Relaxed structures from a DFT study of Zn on C's site in SiC (P63mc)

They can include metastable forms and reference structures, such as a clean host or a free molecule. Learned potentials proposed many of the starting structures, and made any amorphous part.

A periodic cell (C47Si48Zn, charge +1, net moment 3 μB), relaxed in DD-RSH-CAM:
96
Lattice="0 0 10.0772 9.2335 5.3309 0 0 10.6619 0" pbc="T T T"
Si 0 5.329 0.01
Si 3.089 5.339 0.014
Si 6.159 5.333 0.01
Si 1.541 7.982 0.013
Si 4.605 8.001 0.014
Si 3.076 10.662 0.01
Si 6.145 10.671 0.013
Si 4.63 13.333 0.014
Si 7.693 13.315 0.014
C 1.579 2.688 1.836
C 7.654 8.02 1.836
C 0 10.615 1.836
C 4.624 2.67 1.898
C 0 5.324 1.903
C 3.086 5.335 1.898
C 6.162 5.335 1.903
C 1.538 7.986 1.897
C 4.608 8.002 1.898
C 3.072 10.665 1.902
C 6.147 10.666 1.897
C 7.695 13.318 1.898
Si 9.231 7.107 2.171
Si 1.548 4.449 2.517
Si 4.62 4.445 2.528
Si 3.076 7.107 2.527
Si 6.142 7.113 2.517
Si 1.539 9.759 2.517
Si 4.611 9.775 2.529
Si 7.682 9.781 2.517
Si 3.088 12.443 2.517
Si 6.154 12.438 2.527
Si 9.232 12.433 2.528
Si 7.692 15.091 2.517
Zn -0.001 1.777 4.414
C 4.626 4.447 4.423
C 1.573 4.5 4.417
C 0 7.098 4.424
C 3.078 7.11 4.417
C 6.089 7.111 4.418
C 1.573 9.714 4.417
C 4.608 9.779 4.424
C 7.66 9.832 4.417
C 3.145 12.439 4.417
C 6.157 12.437 4.417
C 7.664 15.045 4.418
Si 0 5.331 5.052
Si 6.157 5.332 5.052
Si 3.114 5.364 5.051
Si 1.549 7.949 5.052
Si 4.571 8.011 5.051
Si 3.078 10.662 5.052
Si 6.12 10.694 5.052
Si 4.663 13.341 5.051
Si 7.685 13.28 5.051
Si 1.817 2.825 5.166
Si 7.418 8.158 5.166
Si 0.002 10.342 5.166
C 0 5.33 6.934
C 3.09 5.338 6.936
C 6.157 5.331 6.934
C 1.54 7.982 6.937
C 4.605 8.003 6.937
C 3.077 10.662 6.934
C 6.144 10.669 6.937
C 4.629 13.333 6.937
C 7.694 13.314 6.937
C 1.574 2.685 6.998
C 7.66 8.017 7
C 0.001 10.622 7
Si 0.002 3.567 7.569
Si 3.122 3.579 7.598
Si 1.546 6.21 7.573
Si 4.622 6.229 7.573
Si 7.684 6.213 7.568
Si 0.001 8.835 7.598
Si 3.068 8.884 7.574
Si 6.114 8.91 7.598
Si 1.552 11.544 7.569
Si 7.69 11.542 7.574
Si 4.613 11.56 7.574
Si 6.167 14.215 7.573
C 0.001 3.557 9.454
C 3.11 3.572 9.466
C 1.544 6.209 9.465
C 4.625 6.227 9.466
C 7.696 6.22 9.454
C 0.002 8.849 9.466
C 3.07 8.886 9.466
C 6.126 8.904 9.466
C 1.542 11.549 9.454
C 7.692 11.542 9.466
C 4.611 11.559 9.465
C 6.167 14.219 9.466
Si 1.565 2.68 10.032
Si 7.668 8.012 10.033
Si 0.001 10.631 10.033

A periodic cell (C47Si48Zn, net moment 2 μB), relaxed in DD-RSH-CAM:
96
Lattice="0 0 10.0772 9.2335 5.3309 0 0 10.6619 0" pbc="T T T"
Si 4.63 2.673 0.003
Si 0.002 5.324 0.001
Si 3.093 5.338 0.003
Si 6.164 5.334 0.004
Si 1.54 7.982 0.006
Si 4.606 8.005 0.007
Si 3.072 10.665 0.001
Si 6.143 10.669 0.007
Si 7.697 13.312 0.007
C 1.602 2.701 1.785
C 7.648 8.027 1.794
C 0.003 10.606 1.796
C 0.002 5.322 1.894
C 3.089 5.338 1.889
C 6.166 5.336 1.896
C 1.542 7.987 1.891
C 4.612 8.002 1.891
C 3.071 10.666 1.894
C 6.15 10.667 1.891
C 4.628 13.332 1.889
C 7.697 13.319 1.891
Si 0.016 1.787 2.191
Si 3.078 1.79 2.502
Si 1.551 4.435 2.502
Si 4.624 4.446 2.518
Si 0.001 7.1 2.519
Si 3.08 7.109 2.519
Si 6.162 7.121 2.507
Si 1.525 9.77 2.508
Si 4.61 9.778 2.519
Si 7.686 9.763 2.508
Si 6.157 12.438 2.518
Si 7.709 15.101 2.508
Zn 9.219 7.098 4.341
C 4.625 4.447 4.413
C 1.568 4.484 4.407
C 3.078 7.11 4.409
C 6.101 7.112 4.412
C 1.561 9.724 4.412
C 4.606 9.778 4.414
C 7.663 9.815 4.411
C 3.13 12.441 4.407
C 6.157 12.435 4.409
C 9.232 12.426 4.414
C 7.672 15.055 4.413
Si -0.001 5.322 5.036
Si 6.162 5.334 5.037
Si 3.105 5.356 5.036
Si 1.545 7.959 5.038
Si 4.581 8.008 5.037
Si 3.071 10.664 5.036
Si 6.127 10.684 5.038
Si 4.653 13.337 5.036
Si 7.687 13.29 5.037
Si 1.765 2.794 5.157
Si 7.468 8.123 5.179
Si 9.231 15.733 5.18
C 0 5.327 6.922
C 3.089 5.338 6.921
C 6.158 5.331 6.923
C 1.539 7.981 6.925
C 4.605 8.002 6.925
C 3.076 10.662 6.921
C 6.143 10.668 6.925
C 4.629 13.332 6.921
C 7.694 13.313 6.925
C 1.577 2.686 6.996
C 7.649 8.021 7.016
C -0.001 10.607 7.017
Si 0 3.563 7.563
Si 3.122 3.578 7.582
Si 1.546 6.21 7.56
Si 4.622 6.229 7.561
Si 7.687 6.213 7.568
Si 0.001 8.833 7.592
Si 3.068 8.883 7.561
Si 6.113 8.91 7.592
Si 1.548 11.543 7.563
Si 7.689 11.541 7.561
Si 4.613 11.559 7.56
Si 6.167 14.214 7.561
C 0.004 3.558 9.442
C 3.122 3.579 9.442
C 7.694 6.218 9.445
C 1.544 11.55 9.442
C 1.547 6.208 9.455
C 4.627 6.23 9.455
C 0.003 8.835 9.451
C 3.068 8.887 9.455
C 6.115 8.911 9.451
C 7.692 11.539 9.455
C 4.611 11.56 9.454
C 6.17 14.218 9.455
Si 1.575 2.685 10.018
Si 7.665 8.014 10.023
Si 0.002 10.626 10.024

A periodic cell (C47Si48Zn, charge -1, net moment 1 μB), relaxed in DD-RSH-CAM:
96
Lattice="0 0 10.0772 9.2335 5.3309 0 0 10.6619 0" pbc="T T T"
Si 4.633 2.676 0.008
Si 0.003 5.32 0.002
Si 3.096 5.338 0.007
Si 6.166 5.335 0.003
Si 1.539 7.982 0.006
Si 4.608 8.007 0.005
Si 3.07 10.668 0.002
Si 6.145 10.666 0.006
Si 7.7 13.312 0.005
C 1.593 2.696 1.792
C 7.645 8.021 1.795
C 9.231 15.933 1.793
C 0 5.319 1.894
C 3.089 5.34 1.889
C 6.163 5.334 1.894
C 1.539 7.987 1.891
C 4.609 8.002 1.887
C 3.068 10.667 1.894
C 6.149 10.664 1.891
C 4.631 13.33 1.89
C 7.695 13.314 1.887
Si 0.003 1.774 2.231
Si 3.076 1.792 2.515
Si 1.552 4.434 2.515
Si 4.622 4.445 2.522
Si 3.078 7.111 2.525
Si 6.157 7.119 2.513
Si 1.519 9.773 2.513
Si 4.607 9.777 2.521
Si 7.686 9.754 2.513
Si 6.157 12.434 2.525
Si 9.232 12.428 2.522
Si 7.704 15.096 2.512
Zn 0.043 1.793 4.376
C 4.622 4.447 4.414
C 1.595 4.528 4.408
C 3.075 7.127 4.412
C 6.068 7.109 4.41
C 1.536 9.739 4.413
C 4.599 9.78 4.415
C 7.665 9.789 4.414
C 3.166 12.449 4.409
C 6.162 12.42 4.412
C 9.23 12.422 4.415
C 7.643 15.015 4.408
Si 0.007 5.309 5.029
Si 6.158 5.33 5.028
Si 3.106 5.369 5.034
Si 1.535 7.972 5.034
Si 4.574 8.014 5.035
Si 3.058 10.68 5.029
Si 6.131 10.67 5.035
Si 4.657 13.332 5.034
Si 7.683 13.277 5.035
Si 1.754 2.805 5.144
Si 9.17 15.772 5.149
Si 7.484 8.059 5.154
C 0.003 5.325 6.92
C 3.095 5.344 6.925
C 6.159 5.331 6.92
C 1.54 7.983 6.924
C 4.606 8.006 6.926
C 3.074 10.666 6.919
C 6.146 10.666 6.924
C 4.637 13.334 6.924
C 7.697 13.31 6.926
C 1.6 2.701 7.019
C 7.651 8.016 7.008
C 9.229 15.94 7.008
Si 1.544 0.895 7.552
Si 0.01 3.555 7.554
Si 3.124 3.579 7.584
Si 1.549 6.21 7.557
Si 4.624 6.231 7.559
Si 7.691 6.215 7.561
Si 0.004 8.841 7.583
Si 3.068 8.887 7.557
Si 6.122 8.907 7.585
Si 7.693 11.538 7.558
Si 4.614 11.561 7.556
Si 6.17 14.214 7.558
C 0.004 3.557 9.441
C 7.693 6.217 9.443
C 0.004 8.836 9.447
C 6.119 8.909 9.448
C 1.543 11.551 9.439
C 3.132 3.584 9.451
C 1.548 6.208 9.454
C 4.63 6.232 9.454
C 3.068 8.888 9.454
C 7.693 11.537 9.454
C 4.612 11.561 9.454
C 6.174 14.218 9.455
Si 1.576 2.686 10.025
Si 7.669 8.011 10.028
Si 0.002 10.628 10.026

A periodic cell (C47Si48Zn, charge -2), relaxed in DD-RSH-CAM:
96
Lattice="0 0 10.0772 9.2335 5.3309 0 0 10.6619 0" pbc="T T T"
Si 4.629 2.678 0.009
Si 0.001 5.317 0.002
Si 3.096 5.335 0.009
Si 6.169 5.337 0.003
Si 1.537 7.978 0.007
Si 4.606 8.008 0.007
Si 3.066 10.669 0.002
Si 6.138 10.668 0.006
Si 7.7 13.311 0.007
C 1.585 2.691 1.801
C 7.646 8.024 1.795
C 0.001 10.605 1.797
C 4.627 2.671 1.89
C 3.087 5.336 1.89
C 6.167 5.336 1.894
C 1.541 7.982 1.889
C 4.606 8.001 1.889
C 9.232 10.65 1.892
C 3.068 10.666 1.891
C 6.145 10.67 1.888
C 7.694 13.313 1.889
Si 9.228 7.105 2.279
Si 3.071 1.791 2.521
Si 1.547 4.428 2.521
Si 4.625 4.447 2.524
Si -0.001 7.096 2.524
Si 3.078 7.106 2.532
Si 6.159 7.124 2.52
Si 1.523 9.766 2.521
Si 4.606 9.778 2.524
Si 7.68 9.761 2.521
Si 6.154 12.439 2.532
Si 7.711 15.098 2.521
Zn 0.001 1.777 4.419
C 1.595 4.517 4.41
C 4.633 4.451 4.415
C 0.001 7.088 4.415
C 3.082 7.104 4.417
C 6.064 7.123 4.409
C 1.581 9.675 4.41
C 4.601 9.783 4.415
C 7.63 9.855 4.409
C 3.174 12.449 4.409
C 6.157 12.443 4.417
C 7.663 15.017 4.41
Si 6.182 5.345 5.021
Si 3.11 5.357 5.032
Si 1.55 7.948 5.032
Si 4.58 8.011 5.031
Si 9.232 10.636 5.022
Si 3.057 10.672 5.021
Si 6.121 10.694 5.032
Si 4.657 13.342 5.033
Si 7.69 13.287 5.032
Si 1.729 2.773 5.125
Si 7.512 8.111 5.121
Si 0.011 10.444 5.121
C 4.634 2.676 6.926
C 0.001 5.322 6.917
C 3.097 5.34 6.926
C 6.164 5.334 6.917
C 1.542 7.975 6.926
C 4.602 8.006 6.926
C 3.071 10.666 6.917
C 6.138 10.673 6.926
C 7.697 13.308 6.927
C 1.594 2.697 7.013
C 7.64 8.028 7.011
C 0.002 10.598 7.01
Si 1.536 0.891 7.547
Si 0.001 3.548 7.546
Si 7.702 6.222 7.544
Si 3.115 3.574 7.579
Si 1.548 6.205 7.554
Si 4.628 6.232 7.555
Si 0.004 8.843 7.579
Si 3.065 8.886 7.555
Si 6.122 8.907 7.579
Si 7.69 11.536 7.554
Si 4.609 11.563 7.554
Si 6.173 14.216 7.554
C 0.002 3.556 9.44
C 7.695 6.218 9.438
C 0.003 8.831 9.449
C 6.111 8.913 9.449
C 1.542 11.55 9.44
C 3.125 3.581 9.451
C 1.548 6.204 9.453
C 4.629 6.232 9.454
C 3.065 8.887 9.453
C 7.691 11.536 9.453
C 4.608 11.565 9.453
C 6.174 14.218 9.454
Si 1.567 2.681 10.033
Si 7.666 8.012 10.03
Si 0.001 10.628 10.031

A periodic cell (C47Si48Zn), relaxed in DD-RSH-CAM:
96
Lattice="0 0 10.0772 9.2335 5.3309 0 0 10.6619 0" pbc="T T T"
Si 0.004 5.324 0.014
Si 3.098 5.34 0.015
Si 6.161 5.332 0.015
Si 1.541 7.983 0.014
Si 4.612 8.004 0.02
Si 3.072 10.667 0.009
Si 6.149 10.665 0.022
Si 4.634 13.334 0.017
Si 7.699 13.309 0.01
C 1.606 2.698 1.792
C 7.671 8.003 1.829
C 9.231 15.911 1.784
C 0.003 5.32 1.906
C 3.092 5.341 1.897
C 6.162 5.331 1.906
C 1.543 7.986 1.904
C 4.621 7.999 1.903
C 3.07 10.665 1.904
C 6.159 10.652 1.908
C 4.634 13.327 1.903
C 7.696 13.307 1.893
Si 0.045 1.738 2.201
Si 3.079 1.792 2.518
Si 1.557 4.442 2.516
Si 4.621 4.443 2.53
Si 0 7.097 2.529
Si 3.085 7.114 2.53
Si 6.17 7.112 2.525
Si 7.7 9.743 2.523
Si 1.518 9.771 2.511
Si 4.609 9.775 2.53
Si 6.159 12.424 2.53
Si 7.696 15.085 2.508
Zn 0.071 1.79 4.351
C 3.116 1.8 4.419
C 4.609 4.451 4.424
C 1.601 4.57 4.411
C 6.111 7.105 4.43
C 3.084 7.157 4.42
C 7.7 9.742 4.432
C 1.493 9.795 4.419
C 4.592 9.785 4.426
C 6.147 12.396 4.42
C 9.221 12.431 4.424
C 7.605 14.994 4.407
Si 0.013 5.326 5.047
Si 6.139 5.319 5.047
Si 3.109 5.398 5.047
Si 1.523 7.993 5.046
Si 3.046 10.691 5.046
Si 4.637 13.331 5.046
Si 7.664 13.26 5.047
Si 4.585 8.025 5.053
Si 6.128 10.652 5.053
Si 1.739 2.884 5.158
Si 7.487 8.054 5.234
Si 9.086 15.749 5.153
C 0.002 5.329 6.933
C 6.154 5.33 6.934
C 3.093 5.351 6.934
C 1.539 7.991 6.93
C 4.611 8.009 6.941
C 3.072 10.668 6.93
C 6.147 10.661 6.939
C 4.632 13.332 6.932
C 7.691 13.31 6.933
C 1.591 2.708 7.02
C 7.656 8.014 7.047
C 9.217 15.955 6.997
Si 1.545 0.897 7.557
Si 0.014 3.565 7.581
Si 3.126 3.584 7.593
Si 1.548 6.216 7.569
Si 4.622 6.233 7.574
Si 7.681 6.208 7.589
Si 0 8.839 7.586
Si 3.068 8.89 7.57
Si 6.117 8.909 7.616
Si 7.692 11.539 7.573
Si 4.613 11.56 7.569
Si 6.165 14.212 7.571
C 0.004 8.835 9.445
C 1.541 11.55 9.442
C 0.008 3.559 9.46
C 3.133 3.583 9.456
C 1.549 6.21 9.465
C 4.631 6.233 9.466
C 7.692 6.212 9.46
C 3.072 8.887 9.466
C 6.128 8.905 9.474
C 7.694 11.536 9.465
C 4.615 11.557 9.467
C 6.173 14.216 9.465
Si 1.582 2.688 10.026
Si 7.679 8.005 10.046
Si 0.001 10.618 10.022

A periodic cell (C47Si48Zn, charge +2), relaxed in DD-RSH-CAM:
96
Lattice="0 0 10.0772 9.2335 5.3309 0 0 10.6619 0" pbc="T T T"
Si 0.003 5.331 0.006
Si 6.156 5.331 0.018
Si 1.548 7.988 0.026
Si 4.609 8.002 0.022
Si 3.08 10.665 0.006
Si 6.153 10.673 0.025
Si 7.695 13.317 0.023
C 1.652 2.731 1.768
C 0.007 5.33 1.902
C 6.168 5.338 1.91
C 3.104 5.352 1.884
C 1.548 8.002 1.912
C 4.628 8.007 1.904
C 7.697 8.012 1.867
C 0.015 10.659 1.87
C 3.081 10.669 1.902
C 6.165 10.666 1.911
C 4.647 13.339 1.885
C 7.709 13.332 1.905
Si 0.112 1.845 2.143
Si 4.627 4.449 2.521
Si 7.699 4.445 2.522
Si 1.571 4.472 2.484
Si 0.007 7.109 2.529
Si 3.089 7.123 2.522
Si 6.16 7.111 2.52
Si 1.539 9.782 2.526
Si 4.62 9.779 2.529
Si 7.702 9.77 2.524
Si 6.173 12.441 2.522
Si 3.118 12.452 2.483
Zn 9.177 7.068 4.343
C 4.609 4.438 4.419
C 1.566 4.502 4.39
C 3.058 7.135 4.415
C 6.075 7.087 4.424
C 7.699 9.733 4.433
C 1.508 9.797 4.433
C 4.596 9.771 4.426
C 3.139 12.433 4.39
C 6.165 12.405 4.415
C 9.221 12.422 4.427
C 7.636 15.04 4.426
Si 3.104 5.378 5.042
Si 4.668 13.326 5.042
Si 1.836 2.839 5.074
Si 0.001 5.321 5.059
Si 6.128 5.314 5.061
Si 1.516 7.973 5.063
Si 4.557 8.011 5.06
Si 3.069 10.667 5.059
Si 6.123 10.655 5.062
Si 7.676 13.266 5.06
Si 7.369 8.082 5.247
Si 9.143 15.667 5.25
C 1.52 2.654 6.898
C 3.078 5.34 6.92
C 6.147 5.325 6.939
C 1.529 7.989 6.944
C 4.6 8 6.944
C 3.074 10.659 6.934
C 6.145 10.656 6.943
C 9.23 10.659 6.934
C 4.625 13.322 6.919
C 7.689 13.31 6.944
C 7.642 8.004 7.042
C 9.214 15.939 7.046
Si 3.117 3.576 7.546
Si 1.54 6.213 7.574
Si 4.615 6.225 7.576
Si 7.667 6.202 7.606
Si 3.064 8.881 7.58
Si 6.102 8.908 7.628
Si 9.221 8.899 7.561
Si 1.544 11.531 7.561
Si 7.685 11.539 7.58
Si 4.612 11.552 7.573
Si 6.16 14.21 7.577
Si 9.227 14.156 7.63
C 1.546 0.897 9.444
C 0.011 3.555 9.444
C 3.117 3.576 9.411
C 1.545 6.217 9.465
C 4.628 6.231 9.464
C 7.692 6.218 9.477
C 0.005 8.854 9.493
C 3.074 8.889 9.469
C 6.132 8.904 9.49
C 7.696 11.544 9.47
C 4.618 11.556 9.465
C 6.172 14.22 9.464
Si 1.591 2.696 9.994
Si 7.681 8.008 10.043
Si 0.003 10.645 10.045
Si 3.093 5.344 10.073
Si 4.636 13.334 10.073

A periodic cell (C47Si48Zn, charge +1, net moment 1 μB), relaxed in DD-RSH-CAM:
96
Lattice="0 0 10.0772 9.2335 5.3309 0 0 10.6619 0" pbc="T T T"
Si 0.004 5.322 0.006
Si 3.096 5.338 0.006
Si 6.16 5.327 0.013
Si 1.544 7.982 0.018
Si 4.609 8 0.013
Si 3.076 10.662 0.007
Si 6.15 10.664 0.017
Si 4.636 13.331 0.006
Si 7.698 13.309 0.015
C 1.622 2.71 1.777
C 7.663 8.014 1.815
C 0.003 10.619 1.818
C 0.005 5.32 1.901
C 3.096 5.342 1.892
C 6.165 5.33 1.904
C 1.542 7.994 1.906
C 4.619 8.001 1.897
C 3.074 10.665 1.902
C 6.159 10.657 1.905
C 4.639 13.329 1.892
C 7.702 13.318 1.899
Si 0.05 1.805 2.168
Si 3.094 1.789 2.498
Si 1.562 4.445 2.499
Si 4.624 4.442 2.522
Si 0.003 7.098 2.525
Si 3.083 7.115 2.521
Si 6.16 7.11 2.509
Si 7.697 9.75 2.511
Si 1.523 9.781 2.512
Si 4.614 9.773 2.524
Si 6.166 12.43 2.521
Si 7.702 15.098 2.511
Zn 0.037 1.767 4.33
C 4.613 4.436 4.418
C 1.58 4.503 4.404
C 3.064 7.136 4.413
C 6.083 7.086 4.417
C 7.708 9.717 4.424
C 1.501 9.805 4.425
C 4.599 9.77 4.421
C 3.147 12.438 4.404
C 6.17 12.399 4.413
C 9.226 12.418 4.422
C 7.639 15.033 4.418
Si 3.103 5.372 5.042
Si 4.665 13.321 5.043
Si 1.816 2.828 5.141
Si 0.01 5.311 5.051
Si 6.134 5.311 5.051
Si 1.519 7.979 5.053
Si 4.567 8.009 5.05
Si 6.133 10.646 5.052
Si 3.068 10.674 5.051
Si 7.681 13.265 5.051
Si 7.42 8.043 5.22
Si 9.133 15.711 5.229
C 0.002 5.323 6.93
C 3.088 5.339 6.925
C 6.154 5.323 6.933
C 1.536 7.986 6.934
C 4.607 7.998 6.935
C 3.076 10.659 6.93
C 6.15 10.655 6.933
C 4.633 13.323 6.925
C 7.695 13.307 6.936
C 1.572 2.68 6.979
C 7.656 8 7.027
C 9.222 15.942 7.035
Si 0.005 3.562 7.569
Si 3.127 3.576 7.577
Si 1.546 6.209 7.569
Si 4.62 6.223 7.572
Si 7.675 6.2 7.597
Si 0 8.825 7.612
Si 3.069 8.881 7.572
Si 6.112 8.904 7.608
Si 1.552 11.541 7.568
Si 7.692 11.534 7.572
Si 4.616 11.552 7.569
Si 6.166 14.207 7.572
C 0.008 3.552 9.446
C 3.128 3.577 9.437
C 1.546 11.55 9.446
C 1.548 6.209 9.463
C 4.63 6.228 9.462
C 7.691 6.212 9.464
C 0.005 8.839 9.468
C 3.072 8.884 9.464
C 6.125 8.903 9.464
C 7.696 11.536 9.464
C 4.617 11.554 9.462
C 6.174 14.213 9.462
Si 1.587 2.688 10.011
Si 7.672 8.007 10.032
Si 0.002 10.628 10.033

A periodic cell (C47Si48Zn, charge -1, atomic moments summing to 0.6 μB), relaxed in r2SCAN:
96
Lattice="0 0 10.0772 9.2335 5.3309 0 0 10.6619 0" pbc="T T T"
Si 4.63 2.676 0.007
Si 0 5.32 0.002
Si 3.092 5.339 0.007
Si 6.164 5.337 0.003
Si 1.535 7.984 0.007
Si 4.604 8.008 0.003
Si 3.068 10.668 0.003
Si 6.142 10.668 0.005
Si 7.697 13.314 0.007
C 1.587 2.697 1.794
C 7.641 8.025 1.793
C 9.229 15.946 1.807
C 3.087 5.341 1.889
C 6.162 5.336 1.893
C 1.534 7.99 1.891
C 4.603 8.004 1.885
C 3.067 10.668 1.893
C 6.146 10.666 1.889
C 9.232 10.651 1.892
C 4.628 13.333 1.888
C 7.694 13.317 1.889
Si 9.228 7.124 2.261
Si 3.076 1.792 2.513
Si 1.55 4.433 2.515
Si 4.621 4.446 2.521
Si 3.072 7.112 2.523
Si 6.149 7.121 2.51
Si 1.518 9.777 2.515
Si 4.605 9.778 2.521
Si 7.682 9.758 2.512
Si 6.157 12.436 2.523
Si 9.23 12.428 2.522
Si 7.705 15.101 2.516
Zn 0.023 1.804 4.381
C 4.623 4.444 4.413
C 1.587 4.5 4.409
C 3.062 7.119 4.412
C 6.047 7.106 4.406
C 1.539 9.739 4.415
C 4.601 9.777 4.415
C 7.662 9.784 4.411
C 3.185 12.443 4.408
C 6.171 12.426 4.412
C 9.23 12.418 4.414
C 7.658 15.034 4.412
Si 0.004 5.301 5.029
Si 6.155 5.332 5.03
Si 3.098 5.357 5.035
Si 1.531 7.97 5.037
Si 4.565 8.009 5.036
Si 3.065 10.674 5.029
Si 6.137 10.667 5.035
Si 4.667 13.332 5.035
Si 7.691 13.284 5.037
Si 1.754 2.753 5.13
Si 7.481 8.035 5.133
Si 9.193 15.802 5.152
C 0.001 5.322 6.918
C 3.092 5.343 6.924
C 6.157 5.33 6.921
C 1.535 7.983 6.926
C 4.599 8.006 6.926
C 3.072 10.665 6.919
C 6.144 10.667 6.924
C 4.636 13.333 6.925
C 7.696 13.31 6.928
C 1.601 2.696 7.008
C 7.648 8.015 7
C 9.23 15.943 7.007
Si 0.008 3.551 7.549
Si 1.543 0.896 7.556
Si 3.12 3.578 7.582
Si 1.545 6.209 7.557
Si 4.622 6.231 7.557
Si 7.688 6.217 7.561
Si 0 8.844 7.586
Si 3.064 8.887 7.558
Si 6.121 8.905 7.579
Si 7.691 11.536 7.557
Si 4.612 11.56 7.556
Si 6.169 14.214 7.56
C 0.001 3.556 9.437
C 3.126 3.583 9.45
C 7.692 6.22 9.443
C 6.116 8.91 9.445
C 1.542 11.551 9.441
C 1.543 6.209 9.454
C 4.626 6.232 9.454
C 0.001 8.844 9.452
C 3.064 8.889 9.454
C 7.691 11.54 9.454
C 4.609 11.562 9.454
C 6.171 14.22 9.455
Si 1.571 2.685 10.027
Si 7.666 8.015 10.028
Si 0 10.636 10.036
